Relaxed structures from a DFT study of Ni on Si's site in SiC (P63mc)

They can include metastable forms and reference structures, such as a clean host or a free molecule. Learned potentials proposed many of the starting structures, and made any amorphous part.

A periodic cell (C200NiSi199, net moment 2 μB), relaxed in r2SCAN:
400
Lattice="15.3894 0 0 -7.6947 13.3276 0 0 0 20.1543" pbc="T T T"
Si 0 0.001 0
Si 3.078 0 -0.001
Si 6.156 0 -0.001
Si 9.233 0 -0.001
Si 12.311 0 -0.002
Si 7.694 2.666 -0.001
Si 6.156 5.332 -0.001
Si 9.233 5.332 -0.001
Si -4.618 7.998 -0.001
Si 4.617 7.998 -0.001
Si 7.694 7.998 0
Si -6.156 10.663 0
Si -3.078 10.663 -0.001
Si 0 10.662 -0.001
Si 3.078 10.663 -0.001
Si 6.156 10.663 0
C 0 0.003 1.889
C 3.078 0 1.887
C 6.156 0 1.889
C 9.233 0 1.889
C 12.311 0 1.887
C -1.54 2.666 1.885
C 1.539 2.666 1.885
C 4.618 2.667 1.887
C 7.694 2.666 1.888
C 10.771 2.667 1.887
C 0 5.332 1.883
C 3.08 5.333 1.885
C 6.156 5.333 1.888
C 9.233 5.333 1.888
C 12.309 5.333 1.885
C -4.618 7.998 1.888
C -1.541 7.998 1.885
C 1.54 7.998 1.885
C 4.617 7.998 1.888
C 7.694 7.999 1.889
C -6.156 10.664 1.89
C -3.078 10.663 1.889
C 0 10.662 1.888
C 3.078 10.663 1.889
C 6.156 10.664 1.89
Si 0 1.78 2.519
Si 3.079 1.778 2.515
Si 6.156 1.777 2.519
Si 9.233 1.777 2.519
Si 12.309 1.778 2.515
Si -1.543 4.444 2.511
Si 1.542 4.445 2.511
Si 4.618 4.444 2.518
Si 7.694 4.443 2.519
Si 10.771 4.443 2.518
Si -3.08 7.109 2.517
Si 0 7.111 2.509
Si 3.079 7.109 2.517
Si 6.156 7.109 2.519
Si 9.233 7.109 2.519
Si -4.618 9.775 2.519
Si -1.54 9.774 2.518
Si 1.539 9.774 2.518
Si 4.617 9.775 2.519
Si 7.694 9.776 2.52
Si -6.157 12.442 2.52
Si -3.078 12.44 2.519
Si 0 12.439 2.519
Si 3.078 12.44 2.519
Si 6.156 12.442 2.52
C 0 1.785 4.416
C 3.082 1.778 4.408
C 6.157 1.777 4.414
C 9.232 1.777 4.414
C 12.306 1.778 4.407
C -1.545 4.448 4.402
C 1.544 4.448 4.402
C 4.618 4.444 4.414
C 7.694 4.443 4.415
C 10.77 4.443 4.414
C -3.08 7.109 4.413
C 0 7.114 4.403
C 3.08 7.109 4.413
C 6.156 7.11 4.415
C 9.233 7.11 4.415
C -4.619 9.776 4.415
C -1.54 9.773 4.415
C 1.539 9.773 4.415
C 4.618 9.776 4.415
C 7.694 9.777 4.416
C -6.157 12.444 4.417
C -3.079 12.44 4.415
C 0 12.438 4.415
C 3.078 12.44 4.415
C 6.157 12.444 4.417
Si 0 0.01 5.041
Si 3.077 0.005 5.037
Si 6.156 0 5.038
Si 9.233 0 5.038
Si 12.312 0.005 5.037
Si -1.541 2.677 5.034
Si 1.54 2.677 5.034
Si 4.619 2.667 5.038
Si 7.694 2.666 5.038
Si 10.77 2.666 5.038
Si 0 5.325 5.01
Si 3.081 5.332 5.036
Si 6.157 5.332 5.038
Si 9.232 5.332 5.038
Si 12.308 5.332 5.036
Si -4.619 7.999 5.038
Si -1.54 7.994 5.034
Si 1.539 7.994 5.034
Si 4.618 7.999 5.038
Si 7.694 8 5.038
Si -6.157 10.667 5.039
Si -3.079 10.663 5.037
Si 0 10.661 5.038
Si 3.078 10.663 5.037
Si 6.156 10.667 5.039
C 0 0.012 6.931
C 3.08 0.005 6.927
C 12.308 0.005 6.927
C 1.614 2.666 6.903
C 4.634 2.667 6.928
C 7.694 2.665 6.927
C 10.754 2.666 6.928
C 13.774 2.665 6.903
C 3.091 5.333 6.926
C 6.159 5.334 6.928
C 9.23 5.334 6.928
C 12.298 5.332 6.926
C 0 5.37 6.877
C -1.538 7.991 6.925
C 1.538 7.991 6.925
C 4.62 8 6.927
C 7.694 8.001 6.928
C 10.769 7.999 6.927
C -6.158 10.667 6.928
C -3.077 10.662 6.927
C 0 10.657 6.928
C 3.077 10.662 6.927
C 6.157 10.667 6.928
C -1.538 13.325 6.928
C 1.537 13.325 6.928
Si 1.533 0.902 7.571
Si 4.621 0.892 7.56
Si 7.694 0.888 7.559
Si 10.768 0.892 7.56
Si 13.855 0.902 7.571
Ni -0.001 3.543 7.554
Si 3.096 3.56 7.566
Si 6.162 3.557 7.56
Si 9.226 3.557 7.56
Si 12.293 3.56 7.566
Si -1.553 6.198 7.563
Si 1.553 6.199 7.563
Si 4.624 6.223 7.559
Si 7.694 6.223 7.559
Si 10.765 6.223 7.559
Si -3.082 8.882 7.561
Si 0 8.879 7.559
Si 3.082 8.882 7.561
Si 6.157 8.89 7.559
Si 9.232 8.89 7.559
Si -1.538 11.549 7.559
Si 1.537 11.549 7.559
Si -4.62 11.552 7.561
Si 4.619 11.552 7.561
Si 7.694 11.559 7.56
C 1.542 0.887 9.46
C 4.619 0.888 9.455
C 7.694 0.888 9.454
C 10.77 0.888 9.455
C 13.847 0.886 9.46
C 0 3.533 9.523
C 3.086 3.553 9.458
C 6.158 3.555 9.456
C 9.231 3.555 9.456
C 12.303 3.553 9.458
C -1.54 6.213 9.453
C 1.54 6.213 9.453
C 4.618 6.22 9.455
C 7.694 6.221 9.455
C 10.771 6.22 9.455
C -3.078 8.883 9.454
C 0 8.881 9.453
C 3.077 8.883 9.454
C 6.156 8.887 9.454
C 9.233 8.887 9.454
C -4.616 11.55 9.455
C -1.539 11.549 9.454
C 1.538 11.549 9.454
C 4.615 11.55 9.455
C 7.694 11.553 9.455
Si 0 0.003 10.081
Si 3.08 0 10.079
Si 6.156 -0.001 10.078
Si 9.232 -0.001 10.078
Si 12.309 0 10.079
Si 1.542 2.666 10.081
Si 4.62 2.665 10.08
Si 7.694 2.665 10.079
Si 10.769 2.665 10.08
Si 13.847 2.666 10.081
Si 0 5.319 10.073
Si 3.08 5.328 10.079
Si 6.157 5.331 10.078
Si 9.232 5.331 10.078
Si 12.309 5.327 10.079
Si -1.539 7.991 10.076
Si 1.538 7.991 10.076
Si 4.618 7.996 10.078
Si 7.694 7.998 10.078
Si 10.771 7.996 10.078
Si -6.156 10.664 10.078
Si -3.077 10.66 10.077
Si 0 10.659 10.077
Si 3.077 10.66 10.077
Si 6.156 10.664 10.078
C 0 0 11.969
C 1.546 2.661 11.977
C 4.619 2.664 11.969
C 7.694 2.664 11.968
C 10.77 2.664 11.969
C 13.843 2.661 11.976
C 0 5.33 11.969
C 3.079 5.33 11.968
C 6.156 5.331 11.967
C 9.233 5.331 11.967
C 12.31 5.33 11.968
C -4.617 7.996 11.967
C -1.539 7.994 11.965
C 1.539 7.994 11.965
C 4.617 7.996 11.967
C 7.694 7.997 11.967
C -6.156 10.662 11.967
C -3.078 10.66 11.966
C 0 10.66 11.966
C 3.077 10.66 11.966
C 6.155 10.662 11.967
C -4.615 13.326 11.968
C -1.539 13.326 11.967
C 1.538 13.326 11.967
C 4.614 13.326 11.968
Si 0 1.778 12.598
Si 3.081 1.775 12.602
Si 6.157 1.776 12.599
Si 9.232 1.776 12.599
Si 12.308 1.775 12.602
Si -1.54 4.44 12.598
Si 1.539 4.44 12.598
Si 4.617 4.441 12.598
Si 7.694 4.442 12.598
Si 10.771 4.441 12.598
Si -3.079 7.107 12.597
Si 0 7.106 12.597
Si 3.078 7.107 12.597
Si 6.156 7.108 12.597
Si 9.233 7.108 12.597
Si -4.617 9.773 12.597
Si -1.539 9.771 12.596
Si 1.539 9.771 12.596
Si 4.617 9.773 12.597
Si 7.694 9.774 12.597
Si -6.156 12.439 12.598
Si -3.077 12.437 12.598
Si 0 12.437 12.597
Si 3.077 12.437 12.598
Si 6.155 12.44 12.598
C 0 1.777 14.494
C 3.08 1.775 14.497
C 6.156 1.776 14.494
C 9.233 1.776 14.494
C 12.309 1.775 14.497
C -1.54 4.442 14.494
C 1.539 4.442 14.494
C 4.617 4.442 14.493
C 7.694 4.442 14.493
C 10.772 4.442 14.493
C -3.079 7.108 14.492
C 0 7.108 14.493
C 3.078 7.108 14.492
C 6.156 7.108 14.493
C 9.233 7.108 14.493
C -4.617 9.773 14.493
C -1.539 9.772 14.492
C 1.539 9.773 14.492
C 4.617 9.773 14.493
C 7.694 9.774 14.493
C -6.156 12.439 14.494
C -3.078 12.438 14.493
C 0 12.438 14.493
C 3.077 12.438 14.493
C 6.155 12.439 14.494
Si 0 0 15.116
Si 3.079 -0.001 15.117
Si 6.156 -0.001 15.116
Si 9.233 -0.001 15.116
Si 12.31 -0.001 15.117
Si 1.539 2.665 15.116
Si 4.618 2.665 15.117
Si 7.694 2.665 15.116
Si 10.771 2.665 15.117
Si 13.849 2.665 15.115
Si -3.078 5.33 15.115
Si 0 5.33 15.115
Si 3.078 5.33 15.115
Si 6.156 5.331 15.116
Si 9.233 5.331 15.116
Si -4.617 7.996 15.115
Si -1.539 7.996 15.115
Si 1.539 7.996 15.115
Si 4.617 7.996 15.115
Si 7.694 7.997 15.116
Si -6.156 10.662 15.116
Si -3.078 10.661 15.115
Si 0 10.661 15.115
Si 3.077 10.661 15.115
Si 6.155 10.662 15.116
C 0 0 17.005
C 3.078 -0.001 17.006
C 6.156 0 17.005
C 9.233 0 17.005
C 12.311 -0.001 17.006
C -1.54 2.665 17.005
C 1.539 2.665 17.005
C 4.617 2.666 17.006
C 7.694 2.666 17.005
C 10.771 2.666 17.006
C -3.079 5.331 17.004
C 0 5.331 17.004
C 3.078 5.331 17.004
C 6.156 5.331 17.005
C 9.233 5.331 17.005
C -4.618 7.997 17.004
C -1.54 7.997 17.004
C 1.539 7.997 17.004
C 4.617 7.997 17.004
C 7.694 7.997 17.005
C -6.156 10.662 17.005
C -3.078 10.662 17.005
C 0 10.662 17.004
C 3.077 10.662 17.005
C 6.156 10.662 17.005
Si 1.539 0.888 17.635
Si 4.617 0.888 17.635
Si 7.694 0.888 17.635
Si 10.772 0.888 17.635
Si 13.85 0.888 17.635
Si 0 3.554 17.634
Si 3.078 3.554 17.634
Si 6.156 3.554 17.635
Si 9.233 3.554 17.635
Si 12.311 3.554 17.634
Si -1.54 6.219 17.634
Si 1.539 6.219 17.634
Si 4.617 6.22 17.634
Si 7.694 6.22 17.635
Si 10.772 6.22 17.634
Si -3.079 8.885 17.634
Si 0 8.885 17.634
Si 3.078 8.885 17.634
Si 6.156 8.886 17.635
Si 9.233 8.886 17.635
Si -4.617 11.55 17.635
Si -1.539 11.55 17.635
Si 1.539 11.55 17.635
Si 4.616 11.55 17.635
Si 7.694 11.551 17.635
C 1.539 0.889 19.53
C 4.617 0.889 19.531
C 7.694 0.889 19.531
C 10.772 0.889 19.531
C 13.85 0.889 19.53
C 0 3.554 19.529
C 3.078 3.555 19.53
C 6.156 3.555 19.53
C 9.233 3.555 19.53
C 12.311 3.555 19.53
C -1.54 6.22 19.529
C 1.539 6.22 19.529
C 4.618 6.221 19.53
C 7.694 6.221 19.531
C 10.771 6.221 19.53
C -3.079 8.886 19.53
C 0 8.885 19.53
C 3.078 8.886 19.53
C 6.156 8.886 19.531
C 9.233 8.886 19.531
C -4.617 11.551 19.531
C -1.539 11.551 19.531
C 1.539 11.551 19.531
C 4.616 11.551 19.531
C 7.694 11.552 19.531
Si 0 5.331 20.149
Si -1.539 2.666 20.151
Si 1.539 2.666 20.151
Si 4.617 2.666 20.152
Si 10.772 2.666 20.152
Si -3.08 5.332 20.151
Si 3.079 5.332 20.151
Si -1.54 7.997 20.151
Si 1.54 7.997 20.151

A periodic cell (C200NiSi199, charge -1, net moment 3 μB), relaxed in r2SCAN:
400
Lattice="15.3894 0 0 -7.6947 13.3276 0 0 0 20.1543" pbc="T T T"
Si 0 0.001 0.001
Si 3.077 0 0
Si 6.155 0 0
Si 9.234 0 0
Si 12.312 0 0
Si -1.539 2.666 0.002
Si 1.538 2.666 0.002
Si 4.617 2.666 0
Si 7.694 2.666 0
Si 10.772 2.666 0
Si -3.078 5.331 0.001
Si 0 5.331 0.002
Si 3.077 5.331 0.001
Si 6.155 5.331 0.001
Si 9.233 5.331 0.001
Si -4.617 7.997 0.001
Si -1.54 7.997 0
Si 1.539 7.997 0
Si 4.617 7.997 0.001
Si 7.694 7.997 0.001
Si -6.156 10.662 0.001
Si -3.079 10.662 0
Si 0 10.662 0
Si 3.078 10.662 0
Si 6.156 10.662 0.001
C 0 0 1.888
C 6.156 0 1.888
C 9.233 0 1.888
C -1.54 2.665 1.887
C 1.539 2.665 1.887
C 4.618 2.666 1.885
C 7.694 2.666 1.888
C 10.771 2.666 1.885
C -3.078 5.331 1.888
C 0 5.332 1.887
C 3.078 5.331 1.888
C 6.156 5.331 1.889
C 9.233 5.331 1.889
C -4.617 7.997 1.889
C -1.541 7.998 1.885
C 1.54 7.998 1.885
C 4.617 7.997 1.889
C 7.694 7.997 1.889
C -6.156 10.662 1.889
C -3.078 10.662 1.888
C 0 10.662 1.888
C 3.078 10.662 1.888
C 6.156 10.662 1.889
C -4.617 13.326 1.885
C 4.616 13.326 1.885
Si 0 1.778 2.525
Si 3.079 1.776 2.518
Si 6.155 1.778 2.52
Si 9.234 1.778 2.52
Si 12.31 1.776 2.518
Si -1.539 4.442 2.525
Si 1.538 4.442 2.525
Si 4.615 4.442 2.522
Si 7.694 4.443 2.521
Si 10.773 4.442 2.522
Si -3.077 7.107 2.522
Si 0 7.11 2.518
Si 3.077 7.107 2.522
Si 6.155 7.108 2.521
Si 9.234 7.108 2.521
Si -4.617 9.774 2.521
Si -1.539 9.773 2.52
Si 1.539 9.773 2.52
Si 4.617 9.774 2.521
Si 7.694 9.774 2.521
Si -6.156 12.441 2.522
Si -3.079 12.439 2.52
Si 0 12.439 2.52
Si 3.078 12.439 2.52
Si 6.156 12.441 2.522
C 0 1.777 4.413
C 3.084 1.773 4.403
C 6.157 1.777 4.414
C 9.232 1.777 4.414
C 12.305 1.773 4.403
C -1.539 4.443 4.413
C 1.539 4.443 4.413
C 4.616 4.443 4.415
C 7.694 4.443 4.415
C 10.773 4.443 4.415
C -3.078 7.108 4.415
C 0 7.116 4.403
C 3.077 7.108 4.415
C 6.155 7.108 4.416
C 9.233 7.108 4.416
C -4.617 9.774 4.415
C -1.54 9.775 4.414
C 1.539 9.775 4.414
C 4.617 9.774 4.415
C 7.694 9.774 4.416
C -6.156 12.44 4.415
C -3.077 12.438 4.414
C 0 12.439 4.414
C 3.077 12.438 4.414
C 6.155 12.44 4.415
Si 0 0.006 5.043
Si 3.078 0.003 5.04
Si 6.155 0 5.038
Si 9.234 0 5.038
Si 12.311 0.003 5.04
Si 4.615 2.664 5.04
Si 7.694 2.665 5.039
Si 10.774 2.664 5.04
Si -3.073 5.328 5.043
Si 3.073 5.328 5.043
Si 6.154 5.33 5.04
Si 9.235 5.33 5.04
Si -4.615 7.996 5.04
Si -1.537 7.996 5.04
Si 1.536 7.996 5.04
Si 4.615 7.996 5.04
Si 7.694 7.997 5.04
Si -6.156 10.664 5.04
Si -3.077 10.663 5.039
Si 0 10.662 5.038
Si 3.077 10.663 5.039
Si 6.155 10.664 5.04
Si 1.54 2.665 5.05
Si 13.849 2.665 5.05
Si 0 5.333 5.05
C 6.156 0 6.927
C 9.232 0 6.927
C 1.614 2.622 6.898
C 13.775 2.622 6.898
C 4.63 2.666 6.928
C 7.694 2.666 6.928
C 10.759 2.666 6.928
C -3.08 5.332 6.929
C 3.079 5.332 6.929
C 6.156 5.332 6.929
C 9.232 5.332 6.929
C 0 5.418 6.898
C -4.619 7.997 6.929
C -1.546 8.008 6.928
C 1.546 8.008 6.928
C 4.618 7.997 6.929
C 7.694 7.997 6.928
C -6.156 10.661 6.929
C -3.078 10.662 6.928
C 0 10.664 6.927
C 3.078 10.662 6.928
C 6.156 10.661 6.929
C -7.695 13.326 6.929
C -4.611 13.316 6.928
C 4.611 13.316 6.928
Si 1.539 0.898 7.556
Si 4.615 0.89 7.556
Si 7.694 0.889 7.556
Si 10.774 0.89 7.556
Si 13.85 0.898 7.556
Si 3.069 3.549 7.556
Si 12.319 3.549 7.556
Ni 0 3.554 7.554
Si 6.157 3.554 7.558
Si 9.232 3.554 7.558
Si -1.53 6.215 7.556
Si 1.53 6.215 7.556
Si 4.613 6.218 7.557
Si 7.694 6.22 7.558
Si 10.776 6.218 7.557
Si -3.079 8.887 7.558
Si 0 8.883 7.556
Si 3.078 8.887 7.558
Si 6.155 8.885 7.558
Si 9.233 8.885 7.558
Si -4.616 11.55 7.558
Si 4.615 11.55 7.558
Si -1.539 11.551 7.556
Si 1.539 11.551 7.556
Si 7.694 11.555 7.557
C 1.54 0.887 9.455
C 4.617 0.889 9.454
C 7.694 0.889 9.454
C 10.772 0.889 9.454
C 13.848 0.887 9.455
C 0 3.554 9.541
C 3.08 3.553 9.455
C 6.156 3.554 9.455
C 9.232 3.554 9.455
C 12.309 3.553 9.455
C -1.539 6.222 9.455
C 1.539 6.222 9.455
C 4.617 6.22 9.454
C 7.694 6.22 9.454
C 10.772 6.22 9.454
C -3.079 8.886 9.455
C 0 8.886 9.454
C 3.078 8.886 9.455
C 6.156 8.885 9.454
C 9.233 8.885 9.454
C -4.617 11.55 9.455
C 4.616 11.55 9.455
C -1.539 11.551 9.454
C 1.539 11.551 9.454
C 7.694 11.551 9.454
Si 0 0.006 10.072
Si 3.074 0.003 10.074
Si 6.154 0.001 10.075
Si 9.235 0.001 10.075
Si 12.315 0.003 10.074
Si -1.529 2.672 10.073
Si 1.529 2.672 10.073
Si 4.613 2.667 10.074
Si 7.694 2.667 10.075
Si 10.776 2.667 10.074
Si -3.073 5.328 10.072
Si 0 5.32 10.073
Si 3.073 5.328 10.072
Si 6.154 5.331 10.075
Si 9.235 5.331 10.075
Si -4.616 7.996 10.075
Si -1.539 7.993 10.074
Si 1.538 7.993 10.074
Si 4.616 7.996 10.075
Si 7.694 7.997 10.075
Si -6.157 10.664 10.075
Si -3.079 10.662 10.075
Si 0 10.661 10.075
Si 3.078 10.662 10.075
Si 6.156 10.664 10.075
C 0 0 11.967
C 3.079 -0.001 11.967
C 6.156 0 11.966
C 9.233 0 11.966
C 12.31 -0.001 11.967
C 1.546 2.661 11.977
C 4.618 2.665 11.967
C 7.694 2.665 11.967
C 10.771 2.665 11.967
C 13.843 2.661 11.977
C -3.078 5.331 11.967
C 0 5.34 11.977
C 3.077 5.331 11.967
C 6.155 5.331 11.967
C 9.233 5.331 11.967
C -4.617 7.997 11.967
C -1.539 7.998 11.967
C 1.539 7.998 11.967
C 4.616 7.997 11.967
C 7.694 7.997 11.967
C -6.156 10.662 11.967
C -3.078 10.663 11.967
C 0 10.663 11.966
C 3.077 10.663 11.967
C 6.155 10.662 11.967
Si 0 1.78 12.595
Si 3.078 1.777 12.599
Si 6.155 1.778 12.595
Si 9.234 1.778 12.595
Si 12.311 1.777 12.599
Si -1.537 4.441 12.595
Si 1.536 4.441 12.595
Si 4.615 4.442 12.595
Si 7.694 4.443 12.595
Si 10.774 4.442 12.595
Si -3.077 7.107 12.595
Si 0 7.109 12.599
Si 3.076 7.107 12.595
Si 6.155 7.108 12.595
Si 9.234 7.108 12.595
Si -4.617 9.774 12.595
Si -1.539 9.773 12.595
Si 1.539 9.773 12.595
Si 4.616 9.774 12.595
Si 7.694 9.774 12.595
Si -6.156 12.441 12.595
Si -3.079 12.44 12.595
Si 0 12.439 12.595
Si 3.078 12.44 12.595
Si 6.156 12.441 12.595
C 0 1.777 14.495
C 3.08 1.776 14.497
C 6.156 1.777 14.493
C 9.233 1.777 14.493
C 12.309 1.776 14.497
C -1.54 4.443 14.495
C 1.539 4.443 14.495
C 4.617 4.442 14.493
C 7.694 4.443 14.492
C 10.772 4.442 14.493
C -3.078 7.108 14.493
C 0 7.111 14.497
C 3.077 7.108 14.493
C 6.156 7.108 14.492
C 9.233 7.108 14.492
C -4.617 9.774 14.492
C -1.539 9.774 14.493
C 1.539 9.774 14.493
C 4.616 9.774 14.492
C 7.694 9.774 14.492
C -6.156 12.439 14.493
C -3.078 12.439 14.493
C 0 12.439 14.492
C 3.077 12.439 14.493
C 6.155 12.439 14.493
Si 0 0.001 15.115
Si 3.078 0 15.116
Si 6.156 0 15.114
Si 9.233 0 15.114
Si 12.311 0 15.116
Si -1.54 2.666 15.114
Si 1.539 2.666 15.114
Si 4.617 2.665 15.116
Si 7.694 2.665 15.114
Si 10.772 2.665 15.116
Si -3.077 5.331 15.115
Si 0 5.332 15.114
Si 3.077 5.331 15.115
Si 6.155 5.331 15.114
Si 9.234 5.331 15.114
Si -4.617 7.997 15.114
Si -1.539 7.997 15.116
Si 1.538 7.997 15.116
Si 4.616 7.997 15.114
Si 7.694 7.997 15.114
Si -6.156 10.663 15.114
Si -3.078 10.662 15.114
Si 0 10.662 15.114
Si 3.077 10.662 15.114
Si 6.155 10.663 15.114
C 0 0 17.005
C 3.078 -0.001 17.005
C 6.156 0 17.004
C 9.233 0 17.004
C 12.311 -0.001 17.005
C -1.539 2.666 17.005
C 1.539 2.666 17.005
C 4.617 2.666 17.005
C 7.694 2.666 17.004
C 10.772 2.666 17.005
C -3.079 5.331 17.005
C 0 5.332 17.005
C 3.078 5.331 17.005
C 6.156 5.332 17.004
C 9.233 5.332 17.004
C -4.617 7.997 17.004
C -1.54 7.997 17.005
C 1.539 7.997 17.005
C 4.617 7.997 17.004
C 7.694 7.997 17.005
C -6.156 10.662 17.004
C -3.078 10.662 17.004
C 0 10.662 17.004
C 3.078 10.662 17.004
C 6.156 10.662 17.004
Si 1.538 0.889 17.636
Si 4.616 0.889 17.635
Si 7.694 0.889 17.635
Si 10.772 0.889 17.635
Si 13.85 0.889 17.636
Si 0 3.554 17.635
Si 3.077 3.554 17.636
Si 6.156 3.555 17.635
Si 9.233 3.555 17.635
Si 12.312 3.554 17.636
Si -1.539 6.22 17.636
Si 1.539 6.22 17.636
Si 4.616 6.22 17.635
Si 7.694 6.22 17.635
Si 10.772 6.22 17.635
Si -3.079 8.885 17.635
Si 0 8.885 17.635
Si 3.078 8.885 17.635
Si 6.156 8.885 17.635
Si 9.233 8.885 17.635
Si -4.617 11.55 17.635
Si -1.539 11.551 17.635
Si 1.539 11.551 17.635
Si 4.617 11.55 17.635
Si 7.694 11.551 17.635
C 1.539 0.889 19.53
C 4.617 0.889 19.53
C 7.694 0.889 19.53
C 10.772 0.889 19.53
C 13.85 0.889 19.53
C 0 3.554 19.53
C 3.078 3.554 19.53
C 6.156 3.555 19.53
C 9.233 3.555 19.53
C 12.311 3.554 19.53
C -1.539 6.22 19.53
C 1.539 6.22 19.53
C 4.617 6.22 19.531
C 7.694 6.22 19.531
C 10.772 6.22 19.531
C -3.079 8.886 19.53
C 0 8.885 19.53
C 3.078 8.886 19.53
C 6.156 8.885 19.531
C 9.233 8.885 19.531
C -4.617 11.55 19.53
C -1.539 11.551 19.53
C 1.539 11.551 19.53
C 4.617 11.55 19.53
C 7.694 11.551 19.531
